Relaxed surfaces of Mo3AsGa3Si2 (C2)

Miller indices refer to the conventional cell with roughly a = 4.8 Å, b = 8.2 Å, c = 6.6 Å, beta = 90.4°. A slab's termination, or an adsorbate's site, needn't be the most stable one. Unless it was free, the lattice is the bulk crystal's, which may come from another functional.

A (20-1) slab (5 As, 15 Ga, 15 Mo and 10 Si atoms), relaxed in r2SCAN+rVV10:
45
Lattice="8.1273 0 0 3.9362 7.1105 0 0 0 24.272" pbc="T T F"
Ga 11.011 5.613 7.21
As 7.552 2.753 7.394
Ga 5.907 5.331 7.479
Ga 3.077 0.948 7.565
Mo 5.714 0.959 7.555
Si 4.232 3.167 7.586
Mo 0.521 0.455 7.799
Si 8.574 5.84 8.032
Mo 9.903 3.395 8.072
Si 7.033 0.144 9.641
Ga 5.661 2.526 9.609
Mo 4.287 4.88 9.572
Mo 7.387 4.477 9.826
As 5.978 6.83 9.823
Ga 8.764 2.029 9.91
Si 3.139 2.621 10.173
Ga 9.921 5.037 10.213
Mo 4.547 0.244 10.257
Mo 7.037 1.75 11.798
Si 5.621 4.126 11.79
Ga 4.192 6.492 11.822
Mo 2.044 1.243 12.136
As 8.743 3.666 12.136
Ga 7.39 5.963 12.136
Ga 4.539 1.906 12.45
Mo 3.119 4.231 12.474
Si 9.853 6.62 12.482
Mo 5.643 5.68 14.015
Si 8.436 0.952 14.099
Ga 6.974 3.3 14.059
As 3.378 0.508 14.449
Ga 2.038 2.856 14.362
Mo 8.691 5.246 14.446
Si 4.526 3.457 14.631
Mo 5.903 1.043 14.7
Ga 11.234 5.811 14.663
Mo 8.42 2.52 16.2
Si 6.924 4.868 16.24
Mo 3.471 2.194 16.473
Ga 1.802 0.197 16.707
Si 7.429 0.261 16.686
Mo 4.452 5.006 16.717
Ga 8.661 6.954 16.793
As 10.119 4.266 16.878
Ga 5.941 2.625 17.062

A (001) slab (2 As, 6 Ga, 6 Mo and 4 Si atoms), relaxed in r2SCAN+rVV10 with the first 6 atoms held:
18
Lattice="4.7575 0 0 2.3787 4.1269 0 0 0 25.59" pbc="T T F"
Ga 1.19 0.669 11.634
Mo 3.563 2.085 11.704
Si 5.965 3.438 11.686
As 4.726 1.311 13.886
Ga 2.347 2.762 13.886
Mo 4.726 4.104 13.886
As 4.994 1.36 7.034
Ga 2.51 2.56 7.247
Mo 4.76 3.949 7.468
Ga 3.554 0.681 9.513
Mo 5.88 2.084 9.471
Si 3.451 3.443 9.504
Mo 5.88 2.093 16.04
Si 3.467 3.489 16.12
Ga 3.497 0.674 16.158
Mo 3.557 2.153 18.194
Si 5.923 3.368 18.286
Ga 1.186 0.729 18.38

A (201) slab (5 As, 15 Ga, 15 Mo and 10 Si atoms), relaxed in r2SCAN+rVV10:
45
Lattice="8.1457 0 0 -3.9641 7.1161 0 0 0 24.3336" pbc="T T F"
Ga 3.22 2.18 7.368
As 0.696 2.44 7.369
Ga 2.165 5.237 7.548
Si -2.137 6.799 7.47
Mo 7.522 0.353 7.778
Si 5.657 2.076 7.847
Mo 4.729 4.432 7.762
Ga -0.848 4.575 7.803
Mo 0.306 6.986 8.198
Mo 1.76 1.364 9.585
Si 3.04 3.72 9.559
Ga 4.598 6.216 9.702
Ga -0.722 2.064 9.811
Mo 0.665 4.416 9.929
As 2.114 6.821 9.965
Mo 5.602 3.913 10.083
Ga 4.238 1.557 10.282
Si -1.097 6.254 10.289
Si 0.383 0.61 11.783
Ga 1.811 2.963 11.831
Mo 3.155 5.291 11.772
Mo 6.071 1.303 12.167
As -0.728 3.596 12.167
Ga 0.653 5.945 12.167
Ga -2.516 5.505 12.503
Mo 2.828 0.697 12.562
Si 4.269 3.113 12.55
Si 1.774 4.567 14.045
Ga 3.22 6.942 14.052
Mo 0.433 2.164 14.251
As 4.671 0.532 14.369
Mo -0.689 5.211 14.404
Ga 6.077 2.856 14.523
Ga 2.933 2.407 14.631
Mo 4.258 4.683 14.748
Si -2.453 6.948 14.775
Mo 1.731 6.149 16.136
Si 6.947 1.318 16.487
Ga 0.186 3.967 16.531
Mo 1.312 1.654 16.572
Mo 4.535 2.109 16.556
Ga -0.702 6.921 16.786
Si 2.756 3.924 16.864
As 5.716 4.277 16.965
Ga 4.26 6.356 16.966

A (110) slab (6 As, 18 Ga, 18 Mo and 12 Si atoms), relaxed in r2SCAN+rVV10 with the first 20 atoms held:
54
Lattice="4.7634 0 0 0.0315 13.1929 0 0 0 26.9453" pbc="T T F"
Mo 2.415 4.379 11.412
Mo 2.431 10.976 11.412
Si 3.609 2.164 12.039
As 1.163 6.56 12.042
Si 3.625 8.761 12.039
As 1.179 13.156 12.042
Ga 4.76 4.304 12.77
Ga 4.776 10.901 12.77
Mo 1.238 2.14 13.445
Mo 3.583 6.554 13.436
Mo 1.254 8.737 13.445
Mo 3.599 13.15 13.436
Si 2.387 4.35 14.168
Si 2.403 10.946 14.168
Ga 3.589 2.204 14.793
Ga 1.232 6.548 14.827
Ga 3.605 8.801 14.793
Ga 1.248 13.145 14.827
Mo 0.039 4.362 15.534
Mo 0.055 10.959 15.534
Mo 4.713 4.156 7.7
As 3.964 6.682 7.695
As 3.791 0.183 7.761
Si 1.296 2.101 7.973
Si 1.149 8.703 8.252
Ga 2.337 4.415 8.648
Ga 2.464 11.06 8.591
Mo 3.598 8.782 9.238
Mo 1.194 0.004 9.313
Mo 3.707 2.286 9.256
Mo 1.145 6.519 9.372
Si 0.04 10.977 10.012
Si 0.021 4.392 10.199
Ga 3.567 6.581 10.612
Ga 3.623 13.147 10.572
Ga 1.24 2.205 10.672
Ga 1.185 8.834 10.734
Si 1.254 2.19 16.127
As 3.526 6.546 16.142
Si 1.203 8.718 16.171
As 3.598 13.136 16.172
Ga 2.411 10.817 16.715
Ga 2.406 4.302 17.004
Mo 3.701 2.088 17.529
Mo 3.603 8.707 17.541
Mo 1.163 6.581 17.582
Mo 1.385 12.974 17.668
Si 0.063 4.327 18.169
Si 4.632 10.923 18.292
Ga 1.412 2.19 18.76
Ga 3.45 6.384 18.836
Ga 1.283 8.846 18.916
Ga 3.772 0.103 19.217
Mo 2.284 11.266 19.244

A (021) slab (3 As, 9 Ga, 9 Mo and 6 Si atoms), relaxed in r2SCAN+rVV10 with the first 11 atoms held:
27
Lattice="4.7575 0 0 -2.3472 7.781 0 0 0 25.0615" pbc="T T F"
Ga 1.157 0.634 10.789
Si -1.14 5.878 10.774
Ga 0 3.654 11.368
Ga 1.222 6.642 11.898
Mo 3.542 1.444 11.953
Mo 2.379 4.366 12.507
Si 1.14 2.146 13.109
Mo -1.163 7.334 13.136
As 0 5.073 13.637
Si 3.586 0.286 14.273
Ga 3.536 2.823 14.287
Ga 1.081 6.728 7.349
Ga 2.323 1.409 7.814
Ga -0.915 4.413 8.205
Mo -1.301 6.934 8.552
Mo -0.052 2.141 9.088
Si 1.143 7.778 9.64
Mo 1.264 5.187 9.684
As 2.375 2.919 10.026
Ga 2.391 5.861 14.959
Ga 1.161 0.951 15.34
Mo 1.191 3.626 15.408
Mo 0.045 6.544 16.001
Si -1.037 4.265 16.481
Mo 3.544 1.735 16.615
As 2.258 7.201 17.244
Si 1.181 1.959 17.522

A (13-1) slab (5 As, 15 Ga, 15 Mo and 10 Si atoms), relaxed in r2SCAN+rVV10 with the first 14 atoms held:
45
Lattice="8.1146 0 0 -3.9585 7.1193 0 0 0 24.3674" pbc="T T F"
Ga 1.652 4.642 10.345
Si 3.089 6.991 10.35
Mo 0.319 2.208 10.352
Mo 2.771 0.772 11.808
Ga 4.156 3.126 11.835
As -2.573 5.543 11.774
Ga 5.275 0.069 12.156
Si 6.609 2.445 12.18
Mo -0.121 4.828 12.216
Ga 0.266 0.674 12.586
Si 1.703 3.024 12.592
Mo 3.09 5.359 12.594
As 4.156 1.575 14.016
Mo 5.542 3.924 14.05
As 4.157 6.398 7.208
Ga 2.833 3.787 7.279
Ga 3.887 0.728 7.471
Mo 1.367 1.588 7.559
Si 5.322 3.5 7.755
Mo -1.538 5.668 7.829
Ga 6.99 1.533 8.006
Si 0.381 3.927 7.966
Mo 1.749 6.131 8.221
As 2.803 2.37 9.522
Mo 4.141 4.79 9.565
Ga -2.587 7.092 9.622
Mo 5.261 1.686 9.908
Ga -1.41 4.051 9.892
Si -0.123 6.419 9.94
Ga -1.2 6.214 14.135
Ga -0.082 3.291 14.438
Si 1.275 5.599 14.414
Mo 6.613 0.902 14.516
Mo 1.725 1.391 14.754
Ga 3.03 3.816 14.756
Si 4.434 6.183 14.856
Mo 0.16 7.092 16.173
Ga 5.585 2.257 16.468
Si 0.058 1.835 16.587
Mo 1.311 4.006 16.593
As -1.095 4.845 16.588
Mo 4.506 4.534 16.803
Ga 2.586 6.33 16.822
Si 3.077 2.215 16.974
Ga -2.452 6.998 17.088

A (131) slab (5 As, 15 Ga, 15 Mo and 10 Si atoms), relaxed in r2SCAN+rVV10 with the first 11 atoms held:
45
Lattice="8.1273 0 0 -3.9707 7.119 0 0 0 24.3118" pbc="T T F"
Ga 3.498 1.951 10.306
Ga 6.006 0.441 11.767
Mo -0.77 2.864 11.821
Si 0.612 5.202 11.807
Si 1.726 2.235 12.145
Ga 3.055 4.613 12.156
Mo -3.611 6.96 12.168
Mo 3.493 0.348 12.518
As 4.857 2.709 12.484
Ga -1.847 5.103 12.545
Ga 0.661 3.593 14.005
Ga 4.559 1.117 7.203
Ga 1.801 5.645 7.485
Si -0.819 5.918 7.518
Si 0.337 2.905 7.721
Mo 5.979 3.619 7.651
Ga -3.34 6.012 7.724
Mo 7.03 0.815 7.841
As 3.366 3.486 7.82
Mo 2.09 1.129 8.104
Ga -0.685 4.398 9.602
Mo 0.601 6.8 9.643
Si 5.956 2.01 9.675
Si 3.107 6.226 9.843
Mo 1.808 3.844 9.884
Ga 0.299 1.471 9.962
Mo 4.835 4.292 10.132
As -1.936 6.663 10.199
Si 7.367 1.214 14.093
Mo 2.009 6.023 14.067
Ga 1.691 0.674 14.359
Si 4.514 5.443 14.424
Mo 3.16 3.079 14.48
As -0.484 5.843 14.649
Mo -1.857 3.5 14.738
Ga 4.912 1.19 14.83
Mo 0.555 2.055 16.199
Si 1.922 4.407 16.284
Mo -2.103 6.181 16.472
Ga 3.458 6.7 16.494
Si 2.935 1.363 16.588
Ga 4.573 4.034 16.751
Mo 0.814 6.63 16.775
As 6.23 1.815 17.075
Ga -0.499 4.254 17.124
